Relaxed structures: Pnma NaMgF3(001) on Pnma CaTiO3(001)

1 cell of NaMgF3(001) on 1 of CaTiO3(001), with [100] along [100]; the film is strained by +0.9% and +0.0% in the plane and −0.3% along its normal. The learned potential PET-MAD placed the film on the substrate, for up to three pairs of terminations. DFT then relaxed up to 6 Å on each side of the interface, with the rest of the substrate held and the rest of the film rigid, and the same atoms of each slab alone.

The interface (14 Ca, 42 F, 14 Mg, 14 Na, 42 O and 14 Ti atoms), relaxed in r2SCAN+rVV10:
140
Lattice="5.4441 0 0 0 7.62 0 0 0 50.4" pbc="T T F"
O 1.772 0.066 6.988
O 1.772 3.748 6.988
O 5.259 5.718 7.462
Ca 2.885 5.718 7.687
Ca 2.925 1.909 7.898
O 5.277 1.907 7.926
Ti 0.283 3.86 7.915
Ti 0.284 7.574 7.914
O 3.809 4.017 8.995
O 3.809 7.417 8.996
O 1.05 4.062 9.543
O 1.051 7.368 9.541
O 2.573 1.905 10.173
Ti 2.793 0.005 10.549
Ca 0.244 1.906 10.624
Ti 2.794 3.811 10.55
Ca 5.234 5.717 10.566
O 2.837 5.715 10.964
O 4.298 0.312 11.698
O 4.297 3.498 11.698
O 1.579 0.304 12.135
O 1.579 3.506 12.135
O 0.099 5.715 12.849
Ca 2.947 1.905 13.213
Ti 0 0 13.257
Ti 0 3.81 13.257
Ca 2.497 5.715 13.301
O 5.345 1.905 13.665
O 3.865 4.114 14.379
O 3.865 7.316 14.379
O 1.143 4.114 14.816
O 1.143 7.316 14.816
O 2.623 1.905 15.53
Ti 2.722 0 15.938
Ti 2.722 3.81 15.938
Ca 5.219 5.715 15.894
Ca 0.225 1.905 15.982
O 2.821 5.715 16.346
O 4.302 0.304 17.06
O 4.302 3.506 17.06
O 1.579 0.304 17.497
O 1.579 3.506 17.497
O 0.099 5.715 18.211
Ti 0 0 18.619
Ca 2.947 1.905 18.575
Ti 0 3.81 18.619
Ca 2.497 5.715 18.663
O 5.345 1.905 19.027
O 3.879 4.112 19.73
O 3.879 7.317 19.73
O 1.155 4.122 20.183
O 1.155 7.308 20.183
O 2.622 1.904 20.893
Ca 5.207 5.715 21.239
Ca 0.246 1.906 21.329
Ti 2.687 3.818 21.302
Ti 2.687 7.616 21.3
O 2.872 5.714 21.696
O 4.358 0.314 22.38
O 4.357 3.495 22.381
O 1.651 0.258 22.869
O 1.651 3.552 22.868
O 0.134 5.715 23.567
Ti 5.315 0.006 23.936
Ca 2.884 1.905 23.946
Ti 5.315 3.804 23.937
Ca 2.482 5.715 23.988
O 0.023 1.905 24.347
O 3.867 4.065 25.008
O 3.867 7.365 25.008
F 1.179 4.215 25.575
F 1.179 7.215 25.575
F 2.535 1.905 26.214
Na 5.187 5.715 26.561
Na 0.268 1.905 26.691
Mg 2.8 3.814 26.692
Mg 2.8 7.616 26.692
F 2.939 5.715 27.174
F 4.386 0.405 27.764
F 4.386 3.405 27.764
F 1.67 0.362 28.264
F 1.671 3.448 28.264
F 0.207 5.715 28.804
Mg 0.055 0.001 29.332
Na 3.056 1.904 29.258
Mg 0.055 3.81 29.332
Na 2.482 5.716 29.403
F 5.342 1.905 29.849
F 3.878 4.194 30.388
F 3.878 7.238 30.388
F 1.159 4.2 30.919
F 1.159 7.231 30.919
F 2.607 1.906 31.479
Na 5.204 5.716 31.904
Mg 2.777 0 31.98
Mg 2.778 3.811 31.98
Na 0.35 1.906 32.055
F 2.947 5.715 32.48
F 4.397 0.384 33.023
F 4.398 3.427 33.024
F 1.675 0.383 33.562
F 1.676 3.428 33.564
F 0.226 5.715 34.107
Na 3.072 1.905 34.531
Mg 0.054 0 34.606
Mg 0.055 3.81 34.607
Na 2.481 5.716 34.683
F 5.328 1.905 35.107
F 3.878 4.194 35.65
F 3.878 7.237 35.651
F 1.156 4.191 36.192
F 1.156 7.24 36.19
F 2.607 1.906 36.734
Mg 2.777 0 37.234
Mg 2.778 3.811 37.234
Na 5.204 5.716 37.158
Na 0.35 1.906 37.31
F 2.947 5.715 37.734
F 4.397 0.384 38.278
F 4.398 3.427 38.278
F 1.652 0.379 38.827
F 1.652 3.432 38.827
F 0.215 5.717 39.426
Na 3.027 1.905 39.816
Mg 0.033 0.005 39.898
Mg 0.034 3.808 39.899
Na 2.456 5.715 39.9
F 5.275 1.906 40.401
F 3.765 4.126 40.809
F 3.765 7.306 40.81
F 1.131 4.074 41.532
F 1.134 7.363 41.531
F 2.487 1.907 42.499
Mg 2.864 3.873 42.476
Mg 2.864 7.561 42.478
Na 0.095 1.908 42.664
Na 0.071 5.719 42.902
F 2.51 5.716 43.071
F 4.489 0.08 43.432
F 4.493 3.739 43.428

The strained slab of Pnma NaMgF3(001) alone (42 F, 14 Mg and 14 Na atoms), relaxed in r2SCAN+rVV10:
70
Lattice="5.4441 0 0 0 7.62 0 0 0 30.72" pbc="T T F"
F 1.053 3.889 6.542
F 1.053 7.544 6.541
F 3.027 1.907 6.892
Na 0.032 1.907 7.06
Na 0.009 5.716 7.296
Mg 2.683 0.064 7.481
Mg 2.683 3.75 7.482
F 3.054 5.717 7.497
F 4.407 0.275 8.437
F 4.408 3.54 8.437
F 1.781 0.32 9.154
F 1.782 3.494 9.155
F 0.272 5.717 9.562
Mg 0.068 0 10.065
Na 3.09 1.905 10.065
Mg 0.068 3.814 10.065
Na 2.523 5.716 10.141
F 5.325 1.907 10.544
F 3.89 4.193 11.134
F 3.889 7.242 11.133
F 1.141 4.186 11.695
F 1.14 7.248 11.694
F 2.604 1.907 12.232
Mg 2.774 0.001 12.732
Mg 2.775 3.811 12.732
Na 5.202 5.717 12.656
Na 0.348 1.907 12.807
F 2.945 5.716 13.232
F 4.395 0.385 13.775
F 4.395 3.428 13.776
F 1.673 0.384 14.314
F 1.673 3.429 14.316
F 0.223 5.716 14.859
Na 3.069 1.906 15.283
Mg 0.052 0.001 15.358
Mg 0.053 3.811 15.36
Na 2.479 5.716 15.435
F 5.325 1.906 15.859
F 3.876 4.195 16.402
F 3.876 7.238 16.404
F 1.153 4.192 16.944
F 1.154 7.241 16.942
F 2.604 1.907 17.486
Na 5.202 5.717 17.91
Mg 2.774 0.001 17.986
Mg 2.775 3.811 17.986
Na 0.348 1.907 18.062
F 2.945 5.716 18.486
F 4.395 0.385 19.03
F 4.395 3.428 19.03
F 1.65 0.379 19.579
F 1.65 3.433 19.579
F 0.213 5.718 20.178
Na 3.025 1.906 20.568
Mg 0.031 0.006 20.651
Mg 0.031 3.809 20.651
Na 2.453 5.716 20.652
F 5.272 1.907 21.153
F 3.763 4.127 21.561
F 3.762 7.307 21.562
F 1.129 4.075 22.285
F 1.132 7.364 22.284
Mg 2.861 3.873 23.228
Mg 2.861 7.562 23.23
F 2.484 1.908 23.251
Na 0.092 1.909 23.416
Na 0.068 5.72 23.654
F 2.507 5.717 23.823
F 4.487 0.08 24.184
F 4.49 3.739 24.18
